Relaxed point defects in CuCd2GaTe4 (I-4)

Each is one defect in a periodic cell, named by the atoms that it adds and removes. Nearby atoms may have rearranged, and its site needn't be the most stable one. Unless it was free, the lattice is the bulk crystal's, which may come from another functional.

One Cu vacancy (Cd16Cu7Ga8Te32), relaxed in r2SCAN:
63
Lattice="-12.6426 0 0 0 -12.6426 0 18.9639 18.9639 12.4279" pbc="T T T"
Cu -6.321 -6.321 0
Cu 0 -6.321 0.001
Cu -6.321 0 -0.001
Cd -9.528 -9.523 0.06
Cd -3.114 -3.12 0.06
Te -7.893 -7.704 1.511
Te -1.55 -7.732 1.514
Te -4.749 -4.938 1.511
Te 1.55 -4.91 1.514
Te -7.884 -1.39 1.518
Te -1.526 -1.283 1.466
Te 1.526 1.283 1.466
Te -4.758 1.39 1.518
Ga -3.142 -6.329 3.101
Ga 3.142 -6.313 3.101
Cd -6.329 -3.171 3.095
Cd -0.051 -3.093 3.054
Ga -3.158 -0.051 3.092
Ga 3.158 0.051 3.092
Cd 0.051 3.093 3.054
Cd -6.314 3.171 3.095
Te -1.762 -4.709 4.686
Te 4.543 -4.725 4.702
Te -4.563 -1.619 4.704
Te 1.781 -1.597 4.677
Te -1.781 1.597 4.677
Te 4.563 1.619 4.704
Te -4.543 4.725 4.702
Te 1.762 4.709 4.686
Cu 3.148 -3.158 6.209
Cd 0 0 6.19
Cd 6.321 0 6.214
Cu -3.148 3.158 6.209
Cu 3.163 3.173 6.219
Cd 0 6.321 6.214
Cd 6.321 6.321 6.238
Cu 9.48 9.47 6.219
Te 1.596 1.778 7.726
Te 7.941 1.758 7.723
Te 11.031 4.559 7.742
Te 1.612 8.083 7.742
Te 4.702 10.884 7.723
Te 11.047 10.865 7.726
Te 4.724 4.541 7.751
Te 7.919 8.102 7.751
Ga 6.372 3.164 9.336
Ga 12.651 3.179 9.327
Ga 6.271 9.479 9.336
Ga 12.634 9.464 9.327
Cd 9.492 12.635 9.333
Cd 3.151 12.65 9.333
Cd 9.414 6.27 9.374
Cd 3.228 6.373 9.374
Te 14.054 4.771 10.914
Te 11.232 7.872 10.914
Te 7.711 11.08 10.91
Te 14.026 11.071 10.917
Te 4.931 14.206 10.91
Te 11.26 14.214 10.917
Te 7.604 4.795 10.962
Te 5.038 7.847 10.962
Cd 15.844 9.435 12.368
Cd 9.441 15.85 12.368
